Relaxed crystal structures

LiVFeSi (F-43m), relaxed in PBE:
{"group": "F-43m", "cell": {"a": 5.624}, "sites": [["Li", "4d", 0.75, 0.75, 0.75], ["V", "4b", 0.5, 0.5, 0.5], ["Fe", "4c", 0.25, 0.25, 0.25], ["Si", "4a", 0, 0, 0]]}

VMnFeSi (F-43m), relaxed in PBE:
{"group": "F-43m", "cell": {"a": 5.625}, "sites": [["Mn", "4d", 0.75, 0.75, 0.75], ["V", "4b", 0.5, 0.5, 0.5], ["Fe", "4c", 0.25, 0.25, 0.25], ["Si", "4a", 0, 0, 0]]}
